Relaxed structures from a DFT study of these cases:
- a Si dangling bond (backed by three C) with added SH near the interface of SiO2 on the polar faces of 4H-SiC
- a Si dangling bond (backed by three C) near the interface of SiO2 on the polar faces of 4H-SiC

They can include metastable forms and reference structures, such as a clean host or a free molecule. Learned potentials proposed many of the starting structures, and made any amorphous part.

A periodic cell (C91H8O63SSi120, charge +2), relaxed in r2SCAN:
283
Lattice="11.0972 0 0 -0.4268 11.089 0 -0.8096 0.6209 25.9901" pbc="T T T"
C 4.063 4.63 0.499
C 4.934 1.628 0.633
C 3.175 7.621 0.618
C 10.854 0.106 0.749
C 7.965 1.038 0.716
C 1.887 2.378 0.744
C 0.968 5.291 0.703
C 6.164 6.858 0.691
C 8.284 9.022 0.694
C 2.321 10.557 0.742
C 10.013 3.044 0.77
C 7.031 3.883 0.766
C 9.19 6.056 0.789
C 0.189 8.285 0.789
C 5.305 9.81 0.77
Si 3.627 2.895 1.22
Si 2.757 5.855 1.159
Si 6.59 2.17 1.337
Si 5.737 5.128 1.286
Si 7.852 7.326 1.345
Si 4.879 8.083 1.322
Si 1.901 8.819 1.33
Si 7.031 10.318 1.255
Si 4.032 11.04 1.348
Si 1.46 0.657 1.364
Si 0.601 3.57 1.372
Si 8.735 4.308 1.377
Si -0.223 6.592 1.428
Si 9.984 9.499 1.367
Si 9.635 1.359 1.483
C 2.747 5.837 3.115
C 1.468 0.663 3.248
C 6.594 2.143 3.224
C 3.619 2.891 3.152
C 5.727 5.105 3.187
C 7.877 7.311 3.225
C 4.877 8.066 3.208
C 1.904 8.801 3.221
C 10.001 9.516 3.25
C 7.034 10.306 3.179
C 4.034 11.03 3.23
C 9.601 1.382 3.319
C 0.617 3.603 3.251
C 8.734 4.35 3.251
C -0.223 6.565 3.276
Si 3.181 1.174 3.848
Si 5.304 3.381 3.833
Si 2.338 4.12 3.812
Si 7.434 5.588 3.848
Si 4.444 6.336 3.816
Si 1.496 7.071 3.844
Si 6.587 8.568 3.829
Si 6.166 0.423 3.853
Si 0.208 1.89 3.911
Si 8.295 2.627 3.881
Si 10.441 4.838 3.883
Si 9.579 7.803 3.883
Si 3.603 9.304 3.857
Si 0.618 10.024 3.873
Si 8.723 10.747 3.89
C 6.165 0.41 5.747
C 5.308 3.373 5.735
C 2.339 4.119 5.726
C 7.437 5.589 5.74
C 4.448 6.337 5.721
C 1.488 7.068 5.741
C 6.585 8.56 5.728
C 3.18 1.166 5.753
C 0.197 1.891 5.787
C 8.293 2.625 5.762
C 10.438 4.844 5.762
C 9.58 7.802 5.764
C 3.602 9.298 5.753
C 0.617 10.024 5.769
C 8.72 10.749 5.772
Si 1.478 0.661 6.401
Si 9.576 1.388 6.383
Si 6.582 2.129 6.374
Si 3.609 2.885 6.383
Si 0.636 3.621 6.377
Si 8.724 4.352 6.368
Si 5.725 5.102 6.356
Si 2.758 5.836 6.377
Si -0.22 6.571 6.369
Si 7.861 7.319 6.359
Si 4.879 8.06 6.367
Si 1.903 8.792 6.387
Si 10.008 9.526 6.396
Si 7.011 10.271 6.392
Si 4.032 11.019 6.388
C 8.721 4.353 8.246
C 5.714 5.107 8.241
C -0.223 6.579 8.247
C 7.85 7.33 8.236
C 1.47 0.667 8.293
C 9.569 1.388 8.256
C 6.572 2.122 8.257
C 3.604 2.883 8.285
C 0.635 3.625 8.258
C 2.748 5.839 8.277
C 4.873 8.061 8.262
C 1.896 8.794 8.28
C 10.002 9.533 8.281
C 7.004 10.276 8.283
C 4.024 11.017 8.286
Si 6.983 3.852 8.837
Si 9.153 6.108 8.824
Si 7.867 0.913 8.916
Si 4.873 1.647 8.943
Si 1.902 2.397 8.928
Si 10.033 3.101 8.854
Si 4.021 4.606 8.921
Si 1.044 5.341 8.911
Si 6.151 6.826 8.885
Si 3.177 7.561 8.919
Si 0.188 8.298 8.903
Si 8.287 9.043 8.904
Si 5.299 9.779 8.924
Si 2.323 10.518 8.922
Si -0.672 11.262 8.912
C 10.04 3.093 10.717
C 6.966 3.843 10.688
C 9.139 6.117 10.676
C 7.868 0.919 10.824
C 1.895 2.409 10.836
C 4.017 4.61 10.835
C 1.035 5.343 10.826
C 6.141 6.826 10.778
C 3.173 7.565 10.829
C 0.177 8.295 10.798
C 8.28 9.044 10.798
C 5.294 9.779 10.829
C 2.313 10.521 10.815
C -0.68 11.273 10.805
C 4.865 1.646 10.872
Si 8.714 4.351 11.104
Si 1.458 0.678 11.42
Si 5.752 5.091 11.393
Si -0.279 6.56 11.386
Si 7.852 7.3 11.382
Si 1.879 8.798 11.43
Si 9.995 9.544 11.405
Si 7.004 10.279 11.445
Si 9.573 1.425 11.464
Si 6.593 2.156 11.454
Si 3.587 2.899 11.512
Si 0.591 3.62 11.47
Si 2.741 5.848 11.47
Si 4.882 8.056 11.47
Si 4.009 10.994 11.493
C 8.711 4.331 12.829
C 1.464 0.683 13.276
C 5.794 5.072 13.267
C -0.335 6.532 13.299
C 7.848 7.269 13.27
C 1.855 8.794 13.322
C 9.994 9.558 13.281
C 7.001 10.278 13.33
C 9.572 1.452 13.447
C 6.609 2.163 13.378
C 0.553 3.629 13.433
C 2.75 5.864 13.408
C 4.892 8.043 13.411
C 4.006 10.971 13.419
C 3.574 2.92 13.475
Si 7.609 5.437 13.802
Si 9.527 7.822 13.827
Si 8.333 2.872 13.896
Si 10.167 4.781 13.856
Si 1.369 7.083 13.887
Si 0.594 10.063 13.897
Si 8.703 10.78 13.945
Si 6.157 0.424 13.987
Si 3.155 1.146 13.978
Si 0.213 1.874 14.02
Si 5.348 3.4 13.963
Si 4.546 6.289 13.954
Si 6.62 8.534 13.968
Si 2.238 4.185 14.08
Si 3.548 9.205 14.056
C 8.696 4.412 15.154
O 9.33 7.9 15.452
O 0.663 10.244 15.54
O 6.067 0.431 15.603
O 2.969 1.036 15.608
O 5.594 3.588 15.581
O 4.816 6.108 15.572
O 6.884 8.604 15.61
O 8.696 10.521 15.575
O 0.444 1.676 15.679
O 2.03 4.48 15.704
O 3.327 8.879 15.668
S 0.702 7.449 15.936
H 8.675 4.454 16.241
H 0.15 6.237 16.15
Si 8.379 9.032 16.156
Si 1.548 0.561 16.252
Si 5.257 4.856 16.529
H 10.433 1.753 17.129
Si 6.277 0.757 17.165
Si 2.52 5.038 17.16
O 2.716 6.654 17.243
Si 3.201 8.225 17.172
O 7.494 1.811 17.294
O 3.972 4.399 17.401
O 6.327 5.268 17.656
O 8.767 8.95 17.694
O 4.939 1.433 17.792
O 4.684 8.231 17.763
O 1.279 11.477 17.839
O 6.204 10.429 17.89
O 10.044 1.507 17.98
O 2.196 9.075 18.116
Si 8.638 2.158 18.389
O 1.576 4.534 18.363
O 8.779 3.78 18.5
O 9.02 6.478 18.677
Si 5.682 9.1 18.669
Si 8.453 7.977 18.95
Si 1.549 10.309 18.963
O 6.847 8.069 19.098
Si 4.624 2.207 19.19
O 3.058 2.579 19.34
Si 5.944 5.032 19.262
O 5.564 3.476 19.439
Si 8.764 5.077 19.474
Si 1.936 3.667 19.709
H 4.878 5.924 19.71
O 0.129 9.998 19.651
O 8.162 1.471 19.777
O 4.911 9.572 19.987
O 7.293 5.249 20.129
O 0.575 2.965 20.232
O 2.561 10.675 20.19
O 5.037 1.164 20.344
O 9.133 8.569 20.271
O 9.863 4.862 20.63
Si 4.11 10.765 20.698
Si -0.954 9.701 20.815
O 2.466 4.644 20.915
Si 8.689 1.167 21.27
Si -0.484 3.591 21.305
O 9.283 10.991 21.278
O 9.54 2.476 21.73
O 1.065 6.703 21.755
O -0.196 9.051 22.092
O 7.386 0.916 22.222
Si 1.662 5.255 22.19
O 4.555 10.641 22.25
O 0.423 4.223 22.516
Si 0.208 7.647 22.752
Si 5.651 11.521 23.073
O 9.97 6.807 23.189
O 2.532 5.531 23.529
O 5.239 1.573 23.825
O 8.83 4.462 24.091
O 1.142 7.91 24.057
O 4.113 3.701 24.216
O 9.763 2.026 24.309
O 5.096 5.983 24.313
O 3.946 8.177 24.263
O 6.692 8.241 24.275
O 2.398 10.111 24.325
O 8.726 10.36 24.326
O 6.178 10.662 24.328
O 0.008 11.239 24.319
O 2.63 1.581 24.353
Si 9.591 5.878 24.442
Si 3.69 5.177 24.6
Si 4.084 2.201 24.73
Si 5.331 7.51 24.806
Si 2.449 8.556 24.751
Si 7.33 9.665 24.826
Si 1.508 11.316 24.883
Si 9.64 11.619 24.869
Si 8.798 3.119 25.028
O 7.443 2.139 25.32
O -0.099 5.679 25.28
O 8.562 6.767 25.35
H 0.996 3.011 25.639
H 6.253 4.49 25.662
H -0.64 8.857 25.684
H 4.463 10.439 25.667

A periodic cell (C91H8O63SSi120, charge +1, net moment 1 μB), relaxed in r2SCAN:
283
Lattice="11.0972 0 0 -0.4268 11.089 0 -0.8096 0.6209 25.9901" pbc="T T T"
C 4.063 4.626 0.499
C 4.932 1.626 0.639
C 3.174 7.611 0.623
C 7.964 1.028 0.726
C 1.888 2.369 0.747
C 0.974 5.288 0.718
C 6.162 6.851 0.692
C 8.28 9.013 0.693
C 2.32 10.546 0.745
C 10.853 0.098 0.751
C 10.017 3.038 0.776
C 7.034 3.875 0.768
C 9.185 6.052 0.804
C 0.185 8.275 0.793
C 5.306 9.802 0.772
Si 3.626 2.888 1.22
Si 2.755 5.84 1.159
Si 6.597 2.161 1.334
Si 5.74 5.117 1.281
Si 7.856 7.307 1.339
Si 4.88 8.071 1.321
Si 1.897 8.804 1.328
Si 7.036 10.307 1.255
Si 4.035 11.03 1.345
Si 1.461 0.647 1.362
Si 0.607 3.565 1.37
Si 8.739 4.302 1.376
Si -0.224 6.571 1.422
Si 9.985 9.486 1.363
Si 9.636 1.351 1.481
C 2.747 5.826 3.12
C 1.467 0.652 3.248
C 6.593 2.135 3.226
C 3.617 2.883 3.154
C 5.727 5.095 3.186
C 7.874 7.302 3.226
C 4.877 8.055 3.209
C 1.903 8.788 3.221
C 9.998 9.505 3.249
C 7.032 10.295 3.183
C 4.033 11.02 3.229
C 9.601 1.372 3.321
C 0.616 3.592 3.254
C 8.734 4.339 3.254
C -0.224 6.554 3.28
Si 6.168 0.413 3.845
Si 3.182 1.161 3.839
Si 5.307 3.37 3.827
Si 2.336 4.108 3.81
Si 7.436 5.577 3.841
Si 4.446 6.323 3.809
Si 1.493 7.055 3.837
Si 6.59 8.554 3.822
Si 3.603 9.29 3.848
Si 0.208 1.878 3.907
Si 8.296 2.615 3.876
Si 10.442 4.826 3.879
Si 9.579 7.787 3.873
Si 0.617 10.01 3.863
Si 8.724 10.736 3.884
C 6.162 0.4 5.746
C 3.178 1.153 5.748
C 5.306 3.361 5.734
C 2.334 4.104 5.731
C 7.436 5.575 5.741
C 4.448 6.322 5.721
C 1.484 7.054 5.74
C 6.584 8.546 5.728
C 3.6 9.286 5.748
C 0.196 1.877 5.789
C 8.292 2.613 5.764
C 10.436 4.829 5.766
C 9.579 7.788 5.761
C 0.617 10.01 5.763
C 8.719 10.74 5.773
Si 5.723 5.088 6.347
Si 7.86 7.307 6.348
Si 1.478 0.647 6.388
Si 9.575 1.381 6.38
Si 6.579 2.121 6.365
Si 3.606 2.87 6.369
Si 0.629 3.606 6.376
Si 8.721 4.341 6.362
Si 2.753 5.825 6.365
Si -0.226 6.559 6.361
Si 4.875 8.049 6.351
Si 1.9 8.779 6.374
Si 10.006 9.514 6.38
Si 7.008 10.261 6.376
Si 4.029 11.007 6.375
C 5.717 5.085 8.245
C -0.23 6.559 8.25
C 7.854 7.312 8.236
C 1.476 0.644 8.285
C 9.572 1.381 8.266
C 6.574 2.111 8.259
C 3.604 2.86 8.275
C 0.627 3.603 8.27
C 8.719 4.337 8.25
C 2.745 5.823 8.269
C 4.87 8.047 8.252
C 1.895 8.775 8.273
C 10.005 9.517 8.27
C 7.003 10.263 8.273
C 4.023 11 8.282
Si 6.994 3.837 8.841
Si 9.146 6.082 8.827
Si 7.866 0.899 8.902
Si 4.877 1.628 8.928
Si 1.902 2.373 8.912
Si 10.017 3.101 8.871
Si 4.011 4.584 8.89
Si 1.041 5.325 8.9
Si 6.145 6.816 8.855
Si 3.172 7.545 8.904
Si 0.188 8.28 8.889
Si 8.288 9.036 8.873
Si 5.298 9.765 8.904
Si 2.323 10.494 8.914
Si -0.667 11.247 8.892
C 6.983 3.831 10.718
C 9.13 6.086 10.699
C 7.872 0.902 10.813
C 1.903 2.374 10.819
C 10.018 3.099 10.772
C 3.996 4.58 10.805
C 1.033 5.32 10.813
C 6.136 6.816 10.754
C 3.171 7.542 10.823
C 0.176 8.268 10.789
C 8.285 9.047 10.773
C 5.297 9.761 10.814
C 2.317 10.482 10.821
C -0.669 11.252 10.782
C 4.88 1.622 10.865
Si 8.703 4.345 11.213
Si 5.714 5.072 11.308
Si 7.851 7.318 11.306
Si 1.467 0.643 11.408
Si 9.584 1.386 11.438
Si -0.276 6.535 11.383
Si 4.875 8.047 11.448
Si 1.872 8.756 11.443
Si 10.007 9.527 11.38
Si 7 10.269 11.426
Si 6.605 2.129 11.457
Si 3.597 2.861 11.487
Si 0.617 3.594 11.452
Si 2.733 5.825 11.452
Si 4.016 10.969 11.483
C 8.671 4.367 13.039
C 5.72 5.072 13.199
C 7.84 7.321 13.229
C 1.478 0.635 13.266
C -0.325 6.493 13.281
C 10.001 9.527 13.25
C 7.001 10.276 13.315
C 9.605 1.395 13.376
C 6.643 2.143 13.4
C 3.613 2.873 13.44
C 0.61 3.582 13.376
C 2.744 5.829 13.38
C 4.886 8.04 13.391
C 1.839 8.728 13.364
C 4.016 10.944 13.411
Si 7.43 5.582 13.454
Si 9.558 7.796 13.811
Si 10.287 4.717 13.922
Si 4.501 6.3 13.921
Si 1.36 6.99 13.935
Si 0.595 10.018 13.906
Si 8.719 10.749 13.905
Si 6.158 0.408 13.993
Si 3.166 1.108 13.963
Si 0.235 1.838 13.99
Si 8.409 2.746 13.951
Si 5.369 3.377 13.953
Si 2.297 4.122 14.04
Si 6.6 8.559 13.959
Si 3.536 9.19 14.053
C 9.322 3.787 15.293
O 9.411 7.943 15.423
O 4.843 6.131 15.513
O 8.71 10.533 15.541
O 6.086 0.442 15.614
O 2.967 0.983 15.59
O 0.44 1.63 15.646
O 5.632 3.644 15.554
O 6.928 8.595 15.586
O 0.645 10.187 15.553
O 2.186 4.33 15.653
O 3.323 8.902 15.656
S 0.634 6.481 16.018
Si 8.427 9.036 16.124
Si 1.54 0.524 16.235
H 9.207 3.955 16.358
Si 5.212 4.891 16.518
H 0.5 7.703 16.568
H 10.414 1.753 17.113
Si 2.459 5.188 17.075
Si 6.309 0.824 17.166
Si 3.251 8.307 17.184
O 7.489 1.919 17.282
O 2.962 6.738 17.313
O 3.922 4.465 17.367
O 6.312 5.317 17.616
O 8.818 8.962 17.663
O 4.949 1.455 17.793
O 4.718 8.515 17.754
O 1.265 11.488 17.828
O 6.35 10.551 17.922
O 10.026 1.518 17.967
O 2.126 9.08 18.069
O 1.567 4.64 18.32
Si 8.639 2.197 18.396
O 8.803 3.815 18.522
O 9.031 6.506 18.674
Si 5.772 9.243 18.693
Si 8.483 8.011 18.932
Si 1.554 10.326 18.953
O 6.88 8.132 19.07
Si 4.593 2.272 19.164
Si 5.922 5.095 19.221
O 3.024 2.634 19.28
O 5.536 3.54 19.397
Si 8.756 5.118 19.486
Si 1.926 3.755 19.643
H 4.87 6.001 19.67
O 0.153 10.047 19.69
O 8.159 1.504 19.777
O 5.057 9.712 20.038
O 7.269 5.298 20.097
O 2.618 10.666 20.138
O 0.557 3.057 20.168
O 9.16 8.601 20.252
O 4.99 1.268 20.359
O 9.825 4.91 20.668
Si 4.138 10.847 20.705
Si -0.945 9.729 20.834
O 2.471 4.695 20.876
Si 8.693 1.198 21.273
Si -0.479 3.635 21.288
O 9.274 11.012 21.28
O 9.565 2.497 21.711
O 1.057 6.729 21.747
O -0.21 9.062 22.114
O 7.387 0.956 22.223
Si 1.677 5.285 22.168
O 4.531 10.725 22.267
O 0.448 4.24 22.492
Si 0.197 7.651 22.765
Si 5.66 11.561 23.094
O 9.967 6.803 23.198
O 2.55 5.561 23.503
O 5.27 1.615 23.86
O 8.842 4.453 24.09
O 1.136 7.903 24.066
O 4.063 3.698 24.208
O 2.644 1.556 24.349
O 9.774 2.023 24.304
O 5.099 5.973 24.314
O 3.94 8.161 24.265
O 6.679 8.245 24.269
O 2.394 10.095 24.326
O 8.724 10.358 24.324
O 6.183 10.665 24.319
O 0.009 11.232 24.322
Si 9.594 5.873 24.46
Si 3.681 5.182 24.6
Si 4.079 2.206 24.745
Si 5.33 7.501 24.812
Si 2.446 8.543 24.763
Si 7.328 9.662 24.829
Si 1.509 11.302 24.89
Si 9.641 11.616 24.874
Si 8.809 3.113 25.034
O 7.463 2.126 25.322
O -0.092 5.652 25.279
O 8.548 6.755 25.346
H 0.997 3.002 25.641
H 6.257 4.485 25.663
H -0.646 8.848 25.688
H 4.463 10.431 25.669

A periodic cell (C91H8O63SSi120, charge +1, net moment 1 μB), relaxed in r2SCAN:
283
Lattice="11.0972 0 0 -0.4268 11.089 0 -0.8096 0.6209 25.9901" pbc="T T T"
C 4.066 4.624 0.494
C 4.938 1.623 0.633
C 3.18 7.611 0.618
C 10.859 0.097 0.746
C 7.97 1.029 0.716
C 1.892 2.368 0.742
C 0.975 5.284 0.705
C 6.168 6.85 0.688
C 8.287 9.014 0.688
C 2.326 10.547 0.74
C 10.021 3.035 0.769
C 7.037 3.874 0.762
C 9.193 6.048 0.79
C 0.192 8.275 0.787
C 5.311 9.802 0.765
Si 3.631 2.887 1.218
Si 2.76 5.844 1.158
Si 6.597 2.16 1.332
Si 5.742 5.118 1.279
Si 7.859 7.313 1.338
Si 4.884 8.073 1.319
Si 1.905 8.807 1.327
Si 7.039 10.308 1.251
Si 4.039 11.031 1.343
Si 1.465 0.646 1.361
Si 0.608 3.562 1.369
Si 8.742 4.3 1.372
Si -0.219 6.578 1.423
Si 9.989 9.488 1.362
Si 9.64 1.35 1.479
C 3.622 2.88 3.149
C 2.751 5.825 3.114
C 1.472 0.651 3.245
C 6.598 2.131 3.22
C 0.622 3.591 3.249
C 8.739 4.338 3.246
C 5.731 5.093 3.181
C 7.881 7.3 3.22
C 4.882 8.054 3.204
C 1.908 8.788 3.218
C 10.005 9.504 3.245
C 7.038 10.294 3.175
C 4.038 11.018 3.226
C 9.607 1.37 3.316
C -0.218 6.553 3.273
Si 6.171 0.41 3.848
Si 3.187 1.161 3.844
Si 5.31 3.369 3.828
Si 2.342 4.108 3.81
Si 7.439 5.576 3.841
Si 4.449 6.324 3.811
Si 1.5 7.057 3.841
Si 6.592 8.555 3.824
Si 0.213 1.877 3.908
Si 8.3 2.614 3.875
Si 10.446 4.825 3.878
Si 9.583 7.789 3.877
Si 3.608 9.29 3.853
Si 0.622 10.01 3.869
Si 8.728 10.734 3.885
C 6.168 0.394 5.742
C 3.184 1.151 5.749
C 5.312 3.358 5.73
C 2.343 4.104 5.724
C 7.441 5.574 5.733
C 4.451 6.322 5.716
C 1.492 7.053 5.737
C 6.588 8.544 5.723
C 3.605 9.282 5.748
C 0.202 1.875 5.785
C 8.297 2.61 5.756
C 10.443 4.828 5.758
C 9.584 7.786 5.76
C 0.622 10.008 5.765
C 8.723 10.733 5.767
Si 1.483 0.645 6.399
Si 9.579 1.374 6.377
Si 6.585 2.114 6.366
Si 3.612 2.87 6.379
Si 0.64 3.606 6.374
Si 8.727 4.338 6.362
Si 5.728 5.087 6.35
Si 2.761 5.822 6.375
Si -0.216 6.556 6.365
Si 7.863 7.305 6.353
Si 4.882 8.044 6.363
Si 1.907 8.776 6.384
Si 10.011 9.51 6.391
Si 7.014 10.255 6.386
Si 4.035 11.002 6.384
C 9.573 1.37 8.25
C 6.576 2.102 8.247
C 8.726 4.335 8.238
C 5.718 5.088 8.233
C -0.218 6.56 8.243
C 7.854 7.312 8.227
C 1.477 0.645 8.29
C 3.609 2.863 8.279
C 0.641 3.606 8.254
C 2.752 5.821 8.275
C 4.877 8.042 8.259
C 1.901 8.774 8.277
C 10.006 9.514 8.275
C 7.008 10.258 8.277
C 4.026 10.995 8.283
Si 10.037 3.085 8.849
Si 6.986 3.832 8.829
Si 9.154 6.092 8.82
Si 7.871 0.894 8.91
Si 4.879 1.624 8.934
Si 1.906 2.375 8.925
Si 4.025 4.586 8.917
Si 1.049 5.323 8.913
Si 6.155 6.807 8.881
Si 3.18 7.542 8.923
Si 0.194 8.279 8.902
Si 8.291 9.024 8.899
Si 5.303 9.759 8.919
Si 2.326 10.492 8.928
Si -0.667 11.244 8.906
C 10.047 3.075 10.71
C 6.972 3.821 10.676
C 9.143 6.098 10.666
C 7.873 0.899 10.817
C 1.9 2.381 10.83
C 4.021 4.586 10.826
C 1.04 5.322 10.825
C 6.147 6.804 10.772
C 3.177 7.541 10.834
C 0.18 8.274 10.793
C 8.284 9.023 10.792
C 5.3 9.756 10.821
C 2.316 10.484 10.827
C -0.676 11.255 10.795
C 4.875 1.618 10.856
Si 8.716 4.334 11.097
Si 1.461 0.649 11.423
Si 6.597 2.137 11.449
Si 5.756 5.066 11.384
Si -0.28 6.543 11.391
Si 7.855 7.279 11.382
Si 9.999 9.528 11.398
Si 7.007 10.26 11.442
Si 9.579 1.408 11.457
Si 3.597 2.868 11.497
Si 0.599 3.599 11.47
Si 2.746 5.822 11.48
Si 4.888 8.035 11.47
Si 1.873 8.755 11.461
Si 4.016 10.97 11.49
C 8.724 4.309 12.819
C 1.467 0.644 13.276
C 5.803 5.045 13.252
C -0.332 6.516 13.284
C 7.859 7.249 13.271
C 9.998 9.549 13.264
C 7.006 10.261 13.325
C 9.58 1.438 13.429
C 6.615 2.145 13.375
C 3.592 2.871 13.432
C 0.57 3.604 13.429
C 2.763 5.826 13.406
C 4.901 8.025 13.406
C 1.841 8.725 13.372
C 4.016 10.944 13.409
Si 10.177 4.762 13.843
Si 7.614 5.414 13.795
Si 9.538 7.816 13.821
Si 8.34 2.855 13.885
Si 4.559 6.266 13.941
Si 0.594 10.02 13.922
Si 8.71 10.772 13.93
Si 6.162 0.408 13.989
Si 3.161 1.112 13.966
Si 0.222 1.85 14.014
Si 5.345 3.378 13.96
Si 1.353 6.983 13.969
Si 6.632 8.515 13.974
Si 2.285 4.127 14.062
Si 3.547 9.185 14.052
C 8.696 4.391 15.143
O 9.411 7.973 15.436
O 4.883 6.118 15.542
O 6.083 0.448 15.609
O 2.968 0.996 15.594
O 5.533 3.577 15.583
O 6.925 8.605 15.608
O 0.647 10.207 15.561
O 8.701 10.552 15.563
O 0.44 1.648 15.669
O 2.245 4.287 15.682
O 3.344 8.948 15.663
H -0.476 6.153 15.777
S 0.699 6.716 16.101
Si 8.424 9.051 16.141
Si 1.545 0.534 16.244
H 8.673 4.429 16.23
Si 5.223 4.862 16.533
H 10.436 1.74 17.119
Si 2.472 5.164 17.075
Si 6.306 0.823 17.161
O 2.927 6.743 17.203
Si 3.265 8.311 17.169
O 7.5 1.906 17.274
O 3.944 4.509 17.441
O 6.346 5.257 17.625
O 4.746 8.429 17.74
O 8.799 8.983 17.684
O 4.956 1.469 17.797
O 1.278 11.489 17.836
O 6.312 10.54 17.924
O 10.039 1.514 17.971
O 2.198 9.095 18.107
O 1.569 4.647 18.326
Si 8.65 2.201 18.38
O 8.823 3.817 18.505
O 9.026 6.509 18.664
Si 5.756 9.216 18.683
Si 8.482 8.014 18.938
Si 1.563 10.325 18.958
O 6.882 8.139 19.106
Si 4.601 2.267 19.175
Si 5.937 5.077 19.227
O 3.032 2.631 19.288
O 5.54 3.53 19.446
Si 8.765 5.117 19.471
Si 1.934 3.754 19.641
H 4.899 6.004 19.667
O 0.153 10.03 19.675
O 8.165 1.516 19.769
O 4.993 9.677 20.009
O 7.286 5.283 20.103
O 0.569 3.051 20.172
O 2.585 10.688 20.179
O 9.17 8.581 20.267
O 4.996 1.247 20.36
O 9.839 4.912 20.654
Si 4.122 10.831 20.699
Si -0.94 9.724 20.822
O 2.477 4.695 20.879
Si 8.701 1.199 21.257
Si -0.474 3.634 21.277
O 9.278 11.01 21.267
O 9.573 2.497 21.711
O 1.067 6.734 21.748
O -0.202 9.073 22.114
O 7.399 0.954 22.218
Si 1.678 5.284 22.163
O 4.549 10.701 22.257
O 0.445 4.246 22.492
Si 0.204 7.66 22.755
Si 5.668 11.553 23.075
O 9.972 6.81 23.191
O 2.547 5.555 23.506
O 5.272 1.602 23.849
O 8.842 4.455 24.088
O 1.138 7.908 24.065
O 4.082 3.698 24.208
O 2.647 1.562 24.347
O 9.775 2.021 24.302
O 5.103 5.973 24.311
O 3.946 8.163 24.262
O 6.689 8.241 24.269
O 2.404 10.099 24.324
O 8.734 10.353 24.323
O 6.192 10.666 24.312
O 0.016 11.233 24.318
Si 9.599 5.875 24.444
Si 3.686 5.18 24.591
Si 4.088 2.203 24.734
Si 5.335 7.501 24.805
Si 2.451 8.544 24.754
Si 7.334 9.663 24.82
Si 1.516 11.304 24.883
Si 9.647 11.613 24.866
Si 8.811 3.112 25.026
O 7.462 2.127 25.318
O -0.092 5.664 25.277
O 8.561 6.758 25.344
H 1 3.001 25.636
H 6.258 4.481 25.657
H -0.637 8.847 25.682
H 4.469 10.431 25.662
